Relaxed point defects in Ca4Bi2O (I4/mmm)

Each is one defect in a periodic cell, named by the atoms that it adds and removes. Nearby atoms may have rearranged, and its site needn't be the most stable one. Unless it was free, the lattice is the bulk crystal's, which may come from another functional.

One interstitial Sr atom (Bi14Ca28O7Sr, charge +2), relaxed in r2SCAN+rVV10:
50
Lattice="9.4293 -4.7146 0 2.3573 7.072 -8.2161 2.3573 7.072 8.2161" pbc="T T T"
Bi 4.801 4.738 -6.013
Bi 9.486 4.741 -5.983
Ca 7.185 2.432 -5.53
Ca 7.106 7.044 -5.526
Ca 2.435 7.109 -5.526
Ca 4.778 4.727 -2.815
Ca 4.796 9.391 -2.78
Ca 9.501 0.083 -2.743
Ca 9.52 4.736 -2.732
Ca 4.797 0.402 -2.565
Ca 9.502 9.073 -2.567
Bi 2.387 2.438 -2.392
Bi 11.911 7.033 -2.377
Bi 2.449 7.086 -2.359
Bi 7.177 2.451 -2.315
Bi 7.101 7.018 -2.315
O 4.775 0.066 -0.168
O 9.508 9.408 -0.167
Ca 9.489 -2.334 -0.079
Ca 2.411 0.032 -0.086
O 9.479 0.03 -0.072
Ca 9.513 2.381 -0.065
Ca 2.384 4.737 -0.128
O 9.539 4.735 -0.051
Ca 11.919 4.721 -0.135
Ca 11.878 9.45 -0.075
Ca 4.798 11.81 -0.077
Ca 7.139 0.033 -0.039
Ca 4.758 2.409 0.008
Ca 7.142 4.734 -0.002
Ca 4.787 7.073 -0.039
Ca 9.536 7.063 -0.001
O 4.809 9.438 -0.004
Ca 7.144 9.434 -0.047
O 4.751 4.725 0.092
Bi 2.361 2.316 2.229
Bi 2.45 7.055 2.23
Bi 11.948 7.19 2.237
Bi 7.117 2.314 2.296
Bi 7.159 7.168 2.294
Ca 4.425 4.692 2.47
Ca 9.506 -0.013 2.629
Sr 9.86 4.751 2.571
Ca 4.781 9.483 2.595
Ca 7.108 4.745 4.068
Ca 2.438 7.088 5.497
Bi 4.726 4.701 5.822
Bi 9.517 4.757 5.874
O 2.432 7.1 7.984
Ca 7.136 4.737 8.101

One interstitial Sr atom (Bi14Ca28O7Sr), relaxed in r2SCAN+rVV10:
50
Lattice="9.4293 -4.7146 0 2.3573 7.072 -8.2161 2.3573 7.072 8.2161" pbc="T T T"
Bi 9.496 4.726 -5.983
Bi 4.804 4.752 -6.019
Ca 7.174 2.434 -5.525
Ca 7.11 7.045 -5.528
Ca 2.44 7.111 -5.519
Ca 4.794 4.718 -2.818
Ca 9.493 0.069 -2.715
Ca 9.508 4.744 -2.719
Ca 4.802 9.394 -2.747
Ca 4.803 0.377 -2.577
Ca 9.484 9.098 -2.576
Bi 2.398 2.441 -2.38
Bi 11.898 7.041 -2.367
Bi 2.445 7.088 -2.362
Bi 7.168 2.458 -2.318
Bi 7.099 7.018 -2.312
O 4.775 0.061 -0.173
O 9.508 9.412 -0.172
Ca 9.487 -2.335 -0.083
Ca 2.413 0.033 -0.093
O 9.478 0.029 -0.144
Ca 9.509 2.383 -0.069
Ca 2.383 4.737 -0.118
O 9.539 4.738 -0.058
Ca 11.916 4.726 -0.122
O 4.806 9.439 -0.06
Ca 11.874 9.444 -0.069
Ca 4.805 11.811 -0.083
Ca 7.137 0.043 -0.03
Ca 4.765 2.405 -0.002
Ca 4.79 7.073 -0.047
Ca 9.525 7.069 -0.007
Ca 7.145 9.429 -0.033
O 4.746 4.724 0.088
Ca 7.134 4.732 0.054
Bi 2.37 2.314 2.235
Bi 2.457 7.056 2.229
Bi 11.957 7.189 2.246
Bi 7.129 2.258 2.302
Bi 7.159 7.202 2.293
Ca 4.452 4.695 2.463
Sr 9.833 4.754 2.563
Ca 4.774 9.479 2.622
Ca 9.513 -0.014 2.665
Ca 7.116 4.736 4.047
Ca 2.435 7.096 5.495
Bi 4.725 4.701 5.814
Bi 9.512 4.758 5.878
O 2.43 7.1 7.968
Ca 7.141 4.736 8.091

One interstitial Sr atom (Bi14Ca28O7Sr, charge +1, atomic moments summing to 0.3 μB), relaxed in r2SCAN+rVV10:
50
Lattice="9.4293 -4.7146 0 2.3573 7.072 -8.2161 2.3573 7.072 8.2161" pbc="T T T"
Bi 9.489 4.73 -5.981
Bi 4.805 4.755 -6.013
Ca 7.176 2.435 -5.53
Ca 7.114 7.043 -5.529
Ca 2.437 7.107 -5.529
Ca 4.79 4.723 -2.813
Ca 4.801 9.393 -2.776
Ca 9.495 0.075 -2.74
Ca 9.51 4.741 -2.728
Ca 4.804 0.393 -2.579
Ca 9.491 9.081 -2.577
Bi 2.392 2.442 -2.387
Bi 11.906 7.035 -2.375
Bi 2.448 7.084 -2.36
Bi 7.176 2.454 -2.314
Bi 7.1 7.018 -2.31
O 4.775 0.062 -0.183
O 9.508 9.41 -0.177
Ca 9.487 -2.335 -0.078
Ca 2.413 0.033 -0.09
O 9.479 0.03 -0.085
Ca 9.507 2.382 -0.062
Ca 2.384 4.737 -0.119
Ca 11.918 4.723 -0.127
Ca 11.874 9.448 -0.072
Ca 4.803 11.812 -0.076
Ca 7.135 0.039 -0.032
Ca 4.765 2.405 0.003
O 9.541 4.737 -0.043
Ca 4.791 7.075 -0.039
Ca 9.525 7.067 -0.006
O 4.806 9.442 -0.009
Ca 7.145 9.431 -0.035
O 4.749 4.724 0.086
Ca 7.136 4.732 0.051
Bi 2.368 2.315 2.231
Bi 2.453 7.055 2.233
Bi 11.948 7.189 2.237
Bi 7.12 2.27 2.308
Bi 7.161 7.201 2.303
Ca 4.448 4.691 2.462
Ca 9.505 -0.014 2.629
Sr 9.837 4.757 2.568
Ca 4.785 9.48 2.597
Ca 7.109 4.74 4.04
Ca 2.437 7.091 5.494
Bi 4.723 4.698 5.82
Bi 9.518 4.759 5.874
O 2.43 7.101 7.975
Ca 7.139 4.735 8.091
